Relaxed point defects in PtIn (P63/mmc)

Each is one defect in a periodic cell, named by the atoms that it adds and removes. Nearby atoms may have rearranged, and its site needn't be the most stable one. Unless it was free, the lattice is the bulk crystal's, which may come from another functional.

One Pt vacancy (In24Pt23), relaxed in r2SCAN:
47
Lattice="8.2072 0 -5.5763 -4.1036 7.1077 -5.5763 4.1036 7.1077 5.5763" pbc="T T T"
Pt 4.104 7.108 -8.308
In 4.133 4.724 -6.931
In 2.025 8.274 -6.931
In 6.153 8.325 -6.931
Pt 6.196 3.487 -5.568
Pt 2.052 3.554 -5.576
Pt -0.078 7.105 -5.568
Pt 6.192 10.73 -5.568
Pt 4.104 7.108 -5.529
In 8.218 2.268 -4.159
In 4.1 2.366 -4.183
In 2.016 5.927 -4.179
In 6.17 5.89 -4.179
In -2.144 5.965 -4.159
In -0.001 9.481 -4.183
In 4.125 9.506 -4.179
In 8.211 9.476 -4.183
In 6.238 13.09 -4.159
Pt 4.104 0 -2.788
Pt 2.03 3.539 -2.793
Pt 6.157 3.527 -2.783
Pt -2.052 3.554 -2.788
Pt -0.024 7.119 -2.783
Pt 4.104 7.108 -2.788
Pt 8.231 7.096 -2.793
Pt 2.05 10.688 -2.793
Pt 6.177 10.677 -2.783
In 1.97 1.125 -1.418
In -0.004 4.74 -1.393
In 4.083 4.709 -1.397
In 8.208 4.734 -1.393
In 2.037 8.325 -1.397
In 6.191 8.289 -1.397
In 10.352 8.251 -1.418
In 4.107 11.849 -1.393
In -0.01 11.947 -1.418
Pt 2.015 3.485 -0.008
Pt 6.155 3.554 0
Pt 0 7.108 0
Pt 4.104 7.108 -0.047
Pt 8.285 7.11 -0.008
Pt 2.011 10.728 -0.008
In 2.054 5.891 1.354
In 6.182 5.941 1.354
In 4.075 9.491 1.354
Pt 4.104 7.108 2.732
Pt 2.052 3.554 2.788
